Relaxed structures from a DFT study of Br on Se's site in free-standing monolayer 1T-ZrSe2

They can include metastable forms and reference structures, such as a clean host or a free molecule. Learned potentials proposed many of the starting structures, and made any amorphous part.

A slab (BrSe71Zr36, charge +2, net moment 1 μB), relaxed in r2SCAN+rVV10:
108
Lattice="22.7573 0 0 -11.3786 19.7084 0 0 0 19" pbc="T T F"
Se 1.882 1.104 7.9
Se 5.703 1.108 7.916
Se 9.487 1.106 7.935
Se 13.271 1.106 7.935
Se 17.055 1.109 7.915
Se 20.878 1.105 7.898
Se 0.001 4.359 7.9
Se 3.848 4.411 7.889
Se 7.598 4.391 7.948
Se 15.161 4.391 7.949
Se 18.91 4.411 7.89
Se -1.915 7.669 7.916
Se 1.915 7.67 7.915
Se 5.706 7.669 7.948
Se 17.053 7.668 7.949
Se -3.804 10.947 7.934
Se 3.806 10.948 7.935
Se 0 10.951 7.917
Se -5.696 14.224 7.935
Se -1.898 14.233 7.924
Se 1.899 14.233 7.924
Se 5.697 14.224 7.935
Se 9.487 14.218 7.95
Se 13.271 14.218 7.949
Se -7.59 17.5 7.917
Se -3.79 17.517 7.918
Se 0.001 17.521 7.924
Se 3.792 17.517 7.918
Se 7.591 17.499 7.916
Se 11.379 17.453 7.889
Se 11.379 4.392 7.955
Se 9.489 7.668 7.971
Se 13.269 7.668 7.971
Se 7.597 10.943 7.956
Se 11.379 10.943 7.971
Se 15.161 10.943 7.955
Zr 2.011 3.354 9.361
Zr 20.746 3.351 9.362
Zr 0.002 6.579 9.446
Zr 11.378 19.577 9.358
Zr -7.581 19.705 9.449
Zr 7.579 19.704 9.446
Zr 5.737 3.278 9.514
Zr 9.495 3.284 9.515
Zr 13.262 3.285 9.516
Zr 17.019 3.28 9.515
Zr -3.812 6.613 9.516
Zr 3.816 6.615 9.515
Zr 7.597 6.574 9.535
Zr 11.38 6.573 9.544
Zr 15.163 6.575 9.535
Zr -5.696 9.865 9.515
Zr -1.892 9.865 9.483
Zr 1.891 9.864 9.481
Zr 5.697 9.866 9.517
Zr 9.486 9.852 9.544
Zr 13.272 9.853 9.544
Zr -7.579 13.128 9.517
Zr -3.789 13.142 9.495
Zr 0 13.143 9.49
Zr 3.789 13.141 9.496
Zr 7.581 13.129 9.517
Zr 11.379 13.127 9.535
Zr -9.455 16.385 9.515
Zr -5.679 16.425 9.482
Zr -1.892 16.421 9.49
Zr 1.893 16.422 9.49
Zr 5.679 16.423 9.483
Zr 9.455 16.386 9.516
Zr -3.787 19.698 9.483
Zr 0 19.704 9.495
Zr 3.787 19.699 9.483
Br 0 2.189 11.048
Se 3.763 2.201 11.013
Se 18.995 2.199 11.013
Se -1.89 5.443 11.013
Se 1.89 5.443 11.013
Se 0.001 8.741 11.039
Se -9.507 18.636 11.013
Se -5.703 18.622 11.041
Se 5.706 18.623 11.039
Se 9.507 18.636 11.012
Se 7.584 2.177 11.075
Se 11.379 2.179 11.08
Se 15.174 2.176 11.075
Se 5.682 5.47 11.075
Se 9.481 5.465 11.097
Se 13.277 5.465 11.098
Se 17.075 5.47 11.076
Se -3.78 8.765 11.075
Se 3.781 8.764 11.074
Se 7.578 8.762 11.098
Se 11.379 8.759 11.111
Se 15.181 8.763 11.097
Se -5.68 12.049 11.079
Se -1.892 12.041 11.057
Se 1.892 12.041 11.057
Se 5.68 12.049 11.08
Se 9.476 12.05 11.098
Se 13.283 12.05 11.098
Se -7.575 15.337 11.075
Se -3.793 15.333 11.057
Se 0.001 15.329 11.058
Se 3.793 15.334 11.058
Se 7.575 15.336 11.075
Se 11.379 15.338 11.076
Se -1.9 18.611 11.057
Se 1.902 18.611 11.057

A slab (BrSe71Zr36, charge +1), relaxed in r2SCAN+rVV10:
108
Lattice="22.7573 0 0 -11.3786 19.7084 0 0 0 19" pbc="T T F"
Se 1.882 1.103 7.89
Se 5.703 1.111 7.913
Se 9.487 1.108 7.934
Se 13.272 1.108 7.935
Se 17.055 1.11 7.916
Se 20.875 1.103 7.891
Se 0 4.362 7.89
Se 3.855 4.415 7.883
Se 18.903 4.415 7.885
Se -1.917 7.668 7.914
Se 1.918 7.668 7.914
Se -3.806 10.946 7.934
Se 3.808 10.946 7.934
Se 0.001 10.95 7.914
Se -5.698 14.223 7.934
Se -1.898 14.232 7.921
Se 1.899 14.232 7.922
Se 5.7 14.224 7.935
Se 11.379 17.447 7.886
Se -7.592 17.498 7.915
Se -3.791 17.518 7.914
Se 0.001 17.52 7.921
Se 3.793 17.518 7.915
Se 7.594 17.498 7.916
Se 7.599 4.393 7.952
Se 11.38 4.394 7.959
Se 15.161 4.392 7.954
Se 5.707 7.667 7.952
Se 9.489 7.668 7.979
Se 13.269 7.668 7.979
Se 17.051 7.667 7.953
Se 7.599 10.941 7.96
Se 11.379 10.942 7.979
Se 15.159 10.941 7.959
Se 9.488 14.217 7.954
Se 13.27 14.218 7.953
Zr 2.016 3.357 9.342
Zr 20.74 3.355 9.344
Zr 11.38 19.573 9.343
Zr 0.001 6.578 9.439
Zr -7.579 19.704 9.441
Zr 7.58 19.705 9.443
Zr 5.74 3.276 9.516
Zr 9.496 3.285 9.516
Zr 13.26 3.285 9.517
Zr 17.015 3.279 9.519
Zr -3.813 6.617 9.518
Zr 3.816 6.617 9.517
Zr 7.597 6.574 9.541
Zr 15.161 6.576 9.542
Zr -5.697 9.866 9.516
Zr -1.89 9.864 9.477
Zr 1.891 9.864 9.477
Zr 5.698 9.867 9.517
Zr -7.579 13.127 9.516
Zr -3.788 13.141 9.489
Zr 0.001 13.143 9.485
Zr 3.789 13.141 9.49
Zr 7.581 13.128 9.517
Zr 11.378 13.127 9.542
Zr -9.451 16.383 9.519
Zr -5.677 16.424 9.477
Zr -1.891 16.421 9.485
Zr 1.893 16.421 9.486
Zr 5.678 16.424 9.479
Zr 9.452 16.385 9.52
Zr -3.786 19.697 9.477
Zr 0.001 19.703 9.49
Zr 3.788 19.697 9.479
Zr 11.379 6.574 9.55
Zr 9.486 9.851 9.551
Zr 13.271 9.853 9.55
Br 0.002 2.189 11.028
Se 3.758 2.201 11.004
Se 19.002 2.201 11.006
Se -1.887 5.437 11.004
Se 1.888 5.437 11.004
Se 0.001 8.739 11.033
Se -9.509 18.64 11.005
Se -5.706 18.623 11.033
Se 5.707 18.623 11.035
Se 9.511 18.639 11.006
Se 7.583 2.173 11.073
Se 11.379 2.177 11.077
Se 15.175 2.174 11.074
Se 5.68 5.469 11.075
Se 9.48 5.462 11.1
Se 13.277 5.463 11.101
Se 17.078 5.469 11.077
Se -3.777 8.765 11.073
Se 3.778 8.764 11.073
Se 7.575 8.763 11.1
Se 11.379 8.759 11.117
Se 15.183 8.763 11.101
Se -1.891 12.041 11.051
Se 1.892 12.04 11.051
Se 5.679 12.05 11.078
Se -5.678 12.05 11.077
Se 9.474 12.052 11.101
Se 13.285 12.051 11.1
Se -7.572 15.339 11.073
Se -3.793 15.334 11.051
Se 0 15.328 11.052
Se 3.794 15.334 11.052
Se 7.573 15.338 11.075
Se 11.38 15.339 11.077
Se -1.901 18.611 11.051
Se 1.901 18.611 11.052

A slab (BrSe71Zr36, net moment 1 μB), relaxed in r2SCAN+rVV10:
108
Lattice="22.7573 0 0 -11.3786 19.7084 0 0 0 19" pbc="T T F"
Se 1.886 1.101 7.91
Se 5.702 1.109 7.929
Se 9.485 1.105 7.945
Se 13.269 1.105 7.939
Se 17.054 1.107 7.918
Se 20.877 1.102 7.906
Se 0.003 4.364 7.905
Se 3.851 4.413 7.887
Se 15.159 4.394 7.948
Se 18.909 4.413 7.878
Se -1.913 7.671 7.917
Se 1.916 7.67 7.922
Se 17.05 7.67 7.949
Se 3.806 10.948 7.942
Se -3.804 10.95 7.939
Se 0.001 10.953 7.918
Se -5.696 14.227 7.945
Se -1.899 14.236 7.933
Se 1.898 14.233 7.932
Se 5.697 14.224 7.942
Se -7.589 17.501 7.929
Se -3.793 17.52 7.925
Se -0.001 17.521 7.933
Se 3.791 17.517 7.918
Se 7.591 17.5 7.923
Se 11.38 17.452 7.888
Se 7.597 4.393 7.959
Se 11.376 4.393 7.953
Se 5.707 7.668 7.957
Se 9.486 7.669 7.979
Se 13.267 7.67 7.974
Se 7.596 10.944 7.956
Se 11.377 10.945 7.979
Se 15.16 10.946 7.953
Se 9.488 14.218 7.958
Se 13.269 14.219 7.959
Zr 2.018 3.359 9.365
Zr 20.735 3.359 9.359
Zr 0 6.578 9.449
Zr 11.379 19.566 9.364
Zr 7.583 19.706 9.45
Zr 3.796 0 9.462
Zr 5.741 3.277 9.526
Zr 9.495 3.286 9.522
Zr 13.259 3.287 9.516
Zr 17.014 3.281 9.514
Zr -3.815 6.62 9.514
Zr 3.817 6.616 9.525
Zr 7.597 6.576 9.544
Zr 11.379 6.575 9.548
Zr 15.161 6.576 9.535
Zr -5.698 9.868 9.516
Zr -1.891 9.866 9.484
Zr 1.892 9.862 9.487
Zr 5.697 9.867 9.523
Zr 13.27 9.852 9.547
Zr -7.579 13.127 9.522
Zr -3.789 13.143 9.5
Zr 0.001 13.143 9.497
Zr 3.788 13.143 9.499
Zr 7.579 13.127 9.522
Zr 11.379 13.127 9.545
Zr -9.45 16.382 9.526
Zr -5.678 16.427 9.496
Zr -1.892 16.421 9.501
Zr 1.893 16.423 9.497
Zr 5.679 16.425 9.488
Zr 9.453 16.381 9.525
Zr -3.787 19.698 9.497
Zr 0.001 19.705 9.5
Zr 3.789 19.7 9.484
Zr 9.486 9.852 9.551
Br 0.001 2.192 11.043
Se 3.762 2.203 11.022
Se 18.994 2.203 11.012
Se -1.892 5.444 11.012
Se 1.888 5.444 11.018
Se 0 8.74 11.043
Se -9.509 18.636 11.023
Se 5.706 18.625 11.042
Se 9.505 18.637 11.018
Se 7.584 2.179 11.092
Se 11.382 2.179 11.083
Se 15.175 2.178 11.081
Se 5.683 5.474 11.084
Se 9.482 5.466 11.104
Se 13.279 5.465 11.098
Se 17.073 5.472 11.073
Se -3.78 8.763 11.082
Se 3.779 8.765 11.088
Se 7.577 8.764 11.104
Se 11.38 8.759 11.122
Se 15.182 8.762 11.098
Se -5.678 12.049 11.083
Se -1.893 12.04 11.061
Se 1.893 12.042 11.061
Se 13.283 12.05 11.103
Se 5.678 12.051 11.085
Se 9.474 12.051 11.104
Se -7.576 15.337 11.092
Se -3.792 15.331 11.066
Se 0.001 15.329 11.071
Se 3.794 15.334 11.062
Se 7.575 15.338 11.088
Se 11.378 15.336 11.084
Se -5.705 18.624 11.052
Se -1.898 18.613 11.066
Se 1.902 18.613 11.061

A slab (BrSe71Zr36, charge +1), relaxed in HSE06:
108
Lattice="22.7534 0 0 -11.3767 19.705 0 0 0 19" pbc="T T F"
Se 1.881 1.104 7.903
Se 5.703 1.109 7.922
Se 9.485 1.106 7.94
Se 13.269 1.106 7.94
Se 17.051 1.109 7.921
Se 20.873 1.103 7.903
Se 0.001 4.361 7.903
Se 3.852 4.413 7.891
Se 18.902 4.413 7.89
Se -1.916 7.668 7.922
Se 1.917 7.668 7.922
Se -3.804 10.945 7.941
Se 0 10.949 7.923
Se 3.805 10.945 7.941
Se -5.696 14.222 7.941
Se -1.897 14.231 7.93
Se 1.897 14.23 7.93
Se 5.697 14.222 7.941
Se 11.377 17.448 7.891
Se -7.59 17.496 7.922
Se -3.79 17.514 7.923
Se 0 17.516 7.93
Se 3.791 17.514 7.923
Se 7.59 17.496 7.922
Se 7.596 4.391 7.956
Se 11.377 4.392 7.96
Se 15.158 4.391 7.955
Se 5.705 7.666 7.956
Se 9.486 7.666 7.979
Se 13.267 7.666 7.979
Se 17.049 7.666 7.955
Se 7.596 10.94 7.961
Se 11.377 10.941 7.979
Se 15.158 10.941 7.96
Se 9.486 14.216 7.956
Se 13.268 14.216 7.956
Zr 2.021 3.358 9.354
Zr 20.731 3.357 9.353
Zr 0.001 6.575 9.446
Zr 11.377 19.563 9.354
Zr -7.579 19.702 9.446
Zr 7.579 19.703 9.446
Zr 5.742 3.276 9.519
Zr 9.495 3.284 9.516
Zr 13.257 3.284 9.516
Zr 17.009 3.278 9.518
Zr -3.814 6.619 9.518
Zr 3.816 6.619 9.519
Zr 7.596 6.574 9.542
Zr 11.377 6.573 9.546
Zr 15.158 6.575 9.542
Zr 9.485 9.849 9.547
Zr -5.696 9.866 9.516
Zr -1.889 9.863 9.483
Zr 1.889 9.863 9.484
Zr 5.697 9.866 9.517
Zr 13.268 9.851 9.546
Zr -7.577 13.124 9.516
Zr -3.787 13.14 9.494
Zr 0 13.141 9.493
Zr 3.788 13.139 9.494
Zr 7.578 13.124 9.517
Zr 11.376 13.124 9.541
Zr -9.449 16.378 9.519
Zr -5.676 16.422 9.483
Zr -1.892 16.418 9.493
Zr 1.892 16.418 9.493
Zr 5.676 16.421 9.484
Zr 9.448 16.379 9.519
Zr -3.786 19.693 9.483
Zr 0.001 19.699 9.493
Zr 3.787 19.693 9.483
Br 0 2.19 11.032
Se 3.76 2.202 11.008
Se 18.994 2.202 11.007
Se -1.891 5.439 11.007
Se 1.89 5.439 11.008
Se 0 8.738 11.036
Se -9.507 18.633 11.008
Se -5.705 18.62 11.036
Se 5.705 18.62 11.036
Se 9.507 18.633 11.008
Se 7.583 2.175 11.073
Se 11.377 2.178 11.076
Se 15.171 2.175 11.073
Se 5.682 5.469 11.074
Se 9.48 5.462 11.096
Se 13.273 5.462 11.096
Se 17.072 5.469 11.073
Se -3.779 8.763 11.073
Se 3.779 8.763 11.074
Se 7.576 8.762 11.096
Se 11.377 8.757 11.11
Se 15.179 8.762 11.096
Se -5.679 12.047 11.076
Se -1.892 12.038 11.054
Se 1.893 12.039 11.054
Se 5.679 12.047 11.077
Se 9.472 12.048 11.096
Se 13.282 12.047 11.096
Se -7.573 15.335 11.073
Se -3.793 15.33 11.054
Se 0 15.326 11.057
Se 3.794 15.331 11.054
Se 7.573 15.335 11.074
Se 11.377 15.334 11.074
Se -1.9 18.609 11.054
Se 1.901 18.609 11.054

A slab (BrSe71Zr36, net moment 1 μB), relaxed in HSE06:
108
Lattice="22.7534 0 0 -11.3767 19.705 0 0 0 19" pbc="T T F"
Se 1.883 1.104 7.915
Se 5.703 1.107 7.926
Se 9.487 1.103 7.946
Se 17.05 1.108 7.935
Se 20.87 1.106 7.92
Se -0.001 4.364 7.925
Se 3.847 4.412 7.89
Se 18.905 4.412 7.899
Se -1.914 7.669 7.94
Se 1.911 7.67 7.936
Se -0.001 10.949 7.936
Se -5.692 14.222 7.948
Se -1.896 14.23 7.945
Se 1.896 14.231 7.945
Se 5.692 14.224 7.949
Se -7.587 17.497 7.926
Se -3.789 17.514 7.926
Se 0.001 17.516 7.943
Se 3.79 17.515 7.932
Se 7.587 17.499 7.931
Se 11.377 17.451 7.887
Se 13.269 1.104 7.951
Se 7.596 4.391 7.955
Se 11.378 4.389 7.953
Se 15.159 4.391 7.963
Se 5.703 7.666 7.956
Se 9.485 7.665 7.973
Se 13.271 7.665 7.977
Se 17.05 7.666 7.965
Se -3.801 10.946 7.955
Se 3.8 10.947 7.951
Se 7.593 10.942 7.951
Se 11.378 10.942 7.972
Se 15.162 10.941 7.955
Se 9.485 14.216 7.955
Se 13.269 14.215 7.955
Zr 2.024 3.36 9.372
Zr 20.727 3.359 9.378
Zr 11.377 19.558 9.366
Zr 3.796 -0.001 9.454
Zr 5.743 3.277 9.521
Zr 9.495 3.286 9.518
Zr 13.256 3.286 9.524
Zr 17.008 3.279 9.531
Zr -3.815 6.62 9.534
Zr 0 6.574 9.467
Zr 3.817 6.619 9.524
Zr 7.596 6.574 9.537
Zr 11.377 6.574 9.542
Zr 15.158 6.575 9.546
Zr 9.485 9.85 9.539
Zr -5.698 9.866 9.526
Zr -1.891 9.862 9.504
Zr 1.891 9.861 9.501
Zr 5.698 9.866 9.52
Zr 13.268 9.85 9.542
Zr -7.578 13.123 9.519
Zr -3.788 13.14 9.507
Zr 0.001 13.14 9.511
Zr 3.788 13.139 9.506
Zr 7.578 13.123 9.519
Zr 11.377 13.124 9.536
Zr -9.448 16.376 9.519
Zr -5.678 16.422 9.492
Zr -1.892 16.418 9.506
Zr 1.893 16.419 9.508
Zr 5.678 16.421 9.497
Zr 9.449 16.376 9.52
Zr -3.786 19.695 9.491
Zr 0.001 19.701 9.504
Zr 3.788 19.696 9.499
Zr 7.581 19.703 9.461
Br 0.003 2.186 11.046
Se 3.766 2.2 11.018
Se 18.989 2.2 11.026
Se -1.892 5.443 11.029
Se 1.895 5.442 11.024
Se -9.505 18.629 11.015
Se -5.705 18.62 11.044
Se 9.507 18.628 11.018
Se 7.583 2.178 11.085
Se 11.376 2.179 11.083
Se 15.169 2.178 11.093
Se 5.687 5.471 11.076
Se 9.48 5.465 11.095
Se 13.271 5.466 11.099
Se 17.066 5.472 11.086
Se 0.001 8.738 11.056
Se -3.783 8.763 11.097
Se 3.784 8.761 11.09
Se 7.578 8.761 11.094
Se 11.376 8.758 11.113
Se 15.174 8.763 11.101
Se -5.681 12.049 11.085
Se -1.894 12.04 11.072
Se 1.895 12.04 11.071
Se 5.681 12.047 11.082
Se 9.474 12.047 11.093
Se 13.279 12.047 11.094
Se -7.576 15.334 11.085
Se -3.795 15.331 11.066
Se -0.001 15.328 11.078
Se 3.795 15.33 11.068
Se 7.577 15.333 11.087
Se 11.377 15.33 11.075
Se -1.901 18.611 11.065
Se 1.899 18.61 11.068
Se 5.706 18.62 11.051

A slab (BrSe71Zr36, charge -1), relaxed in r2SCAN+rVV10:
108
Lattice="22.7573 0 0 -11.3786 19.7084 0 0 0 19" pbc="T T F"
Se 1.884 1.103 7.92
Se 5.701 1.107 7.929
Se 9.486 1.103 7.945
Se 13.27 1.104 7.946
Se 17.056 1.107 7.929
Se 20.873 1.103 7.921
Se 0 4.368 7.918
Se 3.846 4.412 7.881
Se 11.378 4.39 7.943
Se 18.911 4.412 7.881
Se -1.911 7.672 7.926
Se 1.911 7.672 7.928
Se 7.593 10.947 7.943
Se 15.163 10.947 7.942
Se -3.802 10.951 7.943
Se -0.001 10.953 7.92
Se 3.801 10.951 7.944
Se -5.694 14.228 7.944
Se -1.898 14.236 7.938
Se 1.897 14.235 7.938
Se 5.693 14.228 7.945
Se -7.589 17.505 7.929
Se -3.793 17.52 7.922
Se 0 17.522 7.938
Se 3.792 17.52 7.922
Se 7.589 17.505 7.93
Se 11.378 17.459 7.883
Se 7.596 4.393 7.953
Se 15.16 4.393 7.952
Se 5.704 7.669 7.953
Se 9.485 7.668 7.969
Se 13.27 7.668 7.967
Se 17.051 7.669 7.952
Se 11.378 10.947 7.968
Se 9.487 14.221 7.953
Se 13.269 14.22 7.953
Zr 2.021 3.361 9.375
Zr 20.733 3.361 9.375
Zr 11.379 19.562 9.376
Zr 3.795 0.001 9.465
Zr 18.963 -0.001 9.465
Zr 5.741 3.28 9.523
Zr 9.495 3.288 9.519
Zr 13.259 3.289 9.519
Zr 17.015 3.282 9.524
Zr -3.815 6.62 9.522
Zr -0.001 6.578 9.463
Zr 3.816 6.618 9.524
Zr 7.596 6.577 9.537
Zr 11.378 6.577 9.54
Zr 15.161 6.577 9.535
Zr -5.698 9.868 9.518
Zr -1.893 9.865 9.495
Zr 1.892 9.863 9.495
Zr 5.697 9.868 9.52
Zr 9.486 9.854 9.54
Zr 13.271 9.853 9.539
Zr -7.579 13.127 9.519
Zr -3.79 13.143 9.504
Zr 0 13.143 9.505
Zr 3.789 13.144 9.504
Zr 7.579 13.127 9.52
Zr 11.379 13.128 9.537
Zr -9.45 16.381 9.523
Zr -5.68 16.427 9.497
Zr -1.893 16.423 9.505
Zr 1.893 16.425 9.506
Zr 5.68 16.427 9.498
Zr 9.452 16.38 9.526
Zr -3.788 19.701 9.498
Zr 0 19.706 9.506
Zr 3.79 19.703 9.497
Se 3.766 2.204 11.029
Se 18.991 2.204 11.028
Se -1.894 5.449 11.026
Se 1.892 5.448 11.028
Se -9.505 18.632 11.029
Se 9.506 18.633 11.029
Br 0.001 2.195 11.056
Se 7.584 2.183 11.098
Se 11.379 2.182 11.086
Se 15.173 2.183 11.097
Se 5.688 5.477 11.081
Se 9.481 5.47 11.098
Se 13.276 5.47 11.097
Se 17.068 5.478 11.081
Se 0 8.743 11.054
Se -3.783 8.766 11.096
Se 3.783 8.765 11.098
Se 7.579 8.764 11.098
Se 11.379 8.761 11.119
Se 15.179 8.765 11.097
Se -1.895 12.043 11.07
Se 1.895 12.044 11.069
Se 9.476 12.05 11.098
Se -5.68 12.052 11.084
Se 5.68 12.051 11.085
Se 13.282 12.05 11.098
Se -7.578 15.337 11.098
Se -3.794 15.333 11.071
Se 0 15.331 11.084
Se 3.794 15.333 11.07
Se 7.578 15.336 11.098
Se 11.38 15.331 11.083
Se -5.706 18.625 11.056
Se -1.899 18.616 11.07
Se 1.899 18.616 11.071
Se 5.706 18.625 11.056

A slab (BrSe71Zr36, charge -2, net moment 1 μB), relaxed in r2SCAN+rVV10:
108
Lattice="22.7573 0 0 -11.3786 19.7084 0 0 0 19" pbc="T T F"
Se 1.88 1.105 7.918
Se 5.698 1.107 7.923
Se 9.484 1.104 7.94
Se 13.269 1.104 7.94
Se 17.054 1.108 7.928
Se 20.872 1.105 7.918
Se -0.003 4.366 7.918
Se 3.841 4.413 7.886
Se 7.593 4.393 7.946
Se 11.376 4.391 7.945
Se 15.159 4.393 7.948
Se 18.909 4.413 7.889
Se -1.914 7.671 7.929
Se 1.908 7.671 7.926
Se 5.701 7.67 7.949
Se 17.051 7.67 7.948
Se 7.59 10.947 7.946
Se 15.162 10.947 7.946
Se -3.803 10.951 7.941
Se -0.003 10.953 7.927
Se 3.798 10.951 7.941
Se -5.696 14.229 7.941
Se -1.899 14.235 7.934
Se 1.895 14.236 7.937
Se 5.691 14.229 7.942
Se 9.484 14.222 7.95
Se 13.268 14.221 7.947
Se -7.591 17.506 7.924
Se -3.794 17.52 7.924
Se -0.002 17.521 7.934
Se 3.789 17.52 7.928
Se 7.586 17.505 7.927
Se 11.375 17.46 7.887
Se 9.483 7.669 7.961
Se 13.269 7.669 7.963
Se 11.376 10.947 7.962
Zr 2.02 3.358 9.38
Zr 20.733 3.359 9.381
Zr 11.378 19.564 9.379
Zr 3.795 0 9.467
Zr 18.959 -0.001 9.469
Zr 5.74 3.282 9.521
Zr 9.494 3.287 9.517
Zr 13.257 3.288 9.519
Zr 17.012 3.283 9.525
Zr -3.818 6.62 9.526
Zr -0.002 6.576 9.469
Zr 3.816 6.617 9.524
Zr 7.595 6.577 9.535
Zr 11.377 6.576 9.537
Zr 15.159 6.578 9.536
Zr -5.699 9.869 9.52
Zr -1.894 9.864 9.499
Zr 1.891 9.863 9.499
Zr 5.695 9.868 9.52
Zr 9.484 9.854 9.538
Zr 13.269 9.853 9.538
Zr -7.581 13.128 9.518
Zr -3.791 13.143 9.506
Zr -0.002 13.143 9.508
Zr 3.786 13.143 9.508
Zr 7.577 13.127 9.521
Zr 11.377 13.127 9.536
Zr -9.452 16.381 9.521
Zr -5.681 16.426 9.496
Zr -1.894 16.423 9.506
Zr 1.892 16.424 9.508
Zr 5.679 16.425 9.499
Zr 9.452 16.38 9.525
Zr -3.79 19.702 9.496
Zr -0.003 19.706 9.505
Zr 3.786 19.702 9.499
Se 3.765 2.204 11.034
Se 18.989 2.204 11.036
Se -1.896 5.447 11.037
Se 1.894 5.446 11.034
Se -9.507 18.631 11.035
Se 9.507 18.631 11.034
Br -0.001 2.192 11.06
Se 7.584 2.181 11.093
Se 11.377 2.182 11.09
Se 15.17 2.181 11.095
Se 5.687 5.475 11.088
Se 9.482 5.468 11.1
Se 13.273 5.469 11.102
Se 17.067 5.476 11.088
Se -0.001 8.743 11.063
Se -3.785 8.766 11.096
Se 3.784 8.764 11.096
Se 7.579 8.764 11.102
Se 11.378 8.76 11.114
Se 15.176 8.765 11.103
Se -1.895 12.043 11.076
Se 1.893 12.042 11.078
Se 5.681 12.049 11.091
Se 9.475 12.048 11.103
Se 13.282 12.049 11.101
Se -5.683 12.051 11.092
Se -7.578 15.336 11.094
Se -3.796 15.334 11.076
Se -0.001 15.33 11.082
Se 3.793 15.333 11.078
Se 7.578 15.335 11.096
Se 11.379 15.331 11.088
Se -5.705 18.623 11.059
Se -1.901 18.615 11.076
Se 1.899 18.615 11.076
Se 5.703 18.624 11.063

A slab (BrSe71Zr36, charge +1), relaxed in rev-vdW-DF2:
108
Lattice="22.6628 0 0 -11.3314 19.6266 0 0 0 19" pbc="T T F"
Se 1.874 1.098 7.872
Se 5.679 1.106 7.895
Se 9.447 1.103 7.915
Se 13.216 1.104 7.917
Se 16.984 1.106 7.898
Se 20.788 1.099 7.873
Se 0 4.344 7.872
Se 3.839 4.396 7.865
Se 7.567 4.375 7.934
Se 11.332 4.376 7.941
Se 15.098 4.374 7.935
Se 18.824 4.397 7.866
Se -1.91 7.636 7.896
Se 1.909 7.637 7.895
Se 5.683 7.636 7.934
Se 16.98 7.635 7.935
Se -3.791 10.9 7.916
Se 0 10.905 7.896
Se 3.792 10.9 7.916
Se 7.567 10.896 7.941
Se 15.096 10.896 7.941
Se -5.675 14.164 7.916
Se -1.89 14.173 7.903
Se 1.891 14.173 7.903
Se 5.676 14.165 7.917
Se 9.449 14.158 7.936
Se 13.214 14.158 7.935
Se -7.561 17.426 7.896
Se -3.776 17.445 7.895
Se 0.001 17.448 7.903
Se 3.777 17.445 7.897
Se 7.562 17.426 7.898
Se 11.331 17.375 7.868
Se 9.449 7.636 7.961
Se 13.214 7.636 7.961
Se 11.332 10.896 7.961
Zr 2.008 3.343 9.342
Zr 20.653 3.341 9.344
Zr 11.333 19.491 9.343
Zr 0.001 6.55 9.439
Zr -7.548 19.622 9.441
Zr 7.548 19.623 9.443
Zr 5.716 3.262 9.516
Zr 9.456 3.271 9.516
Zr 13.205 3.271 9.517
Zr 16.944 3.265 9.519
Zr 7.565 6.547 9.541
Zr 15.097 6.549 9.542
Zr -3.798 6.589 9.518
Zr 3.8 6.59 9.517
Zr -5.673 9.825 9.516
Zr -1.883 9.823 9.477
Zr 1.882 9.823 9.477
Zr 5.674 9.826 9.517
Zr -7.548 13.073 9.516
Zr -3.772 13.087 9.489
Zr 0 13.088 9.486
Zr 3.773 13.087 9.49
Zr 7.549 13.073 9.517
Zr 11.331 13.072 9.542
Zr -9.412 16.314 9.519
Zr 9.413 16.317 9.52
Zr -5.653 16.356 9.477
Zr -1.884 16.352 9.485
Zr 1.885 16.353 9.486
Zr 5.654 16.355 9.479
Zr -3.77 19.615 9.477
Zr 0.001 19.621 9.49
Zr 3.772 19.615 9.479
Zr 11.332 6.547 9.55
Zr 9.447 9.81 9.551
Zr 13.216 9.812 9.55
Br 0.001 2.18 11.047
Se 3.741 2.192 11.022
Se 18.923 2.192 11.024
Se -1.88 5.415 11.023
Se 1.88 5.414 11.022
Se -9.47 18.563 11.024
Se 9.471 18.562 11.024
Se 7.551 2.164 11.091
Se 11.332 2.167 11.096
Se 15.111 2.164 11.093
Se 5.656 5.446 11.093
Se 9.441 5.439 11.119
Se 13.222 5.44 11.119
Se 17.007 5.446 11.095
Se -3.761 8.729 11.092
Se 0.001 8.702 11.051
Se 3.762 8.728 11.091
Se 7.543 8.727 11.119
Se 11.331 8.723 11.135
Se 15.12 8.727 11.119
Se -5.654 12 11.096
Se -1.884 11.991 11.069
Se 1.884 11.99 11.069
Se 5.655 12 11.096
Se 9.434 12.002 11.119
Se 13.23 12.001 11.119
Se -7.541 15.275 11.092
Se -3.777 15.27 11.069
Se 0 15.265 11.071
Se 3.778 15.27 11.07
Se 7.542 15.275 11.093
Se 11.332 15.276 11.096
Se -5.683 18.546 11.051
Se -1.894 18.534 11.069
Se 1.893 18.533 11.07
Se 5.683 18.546 11.053
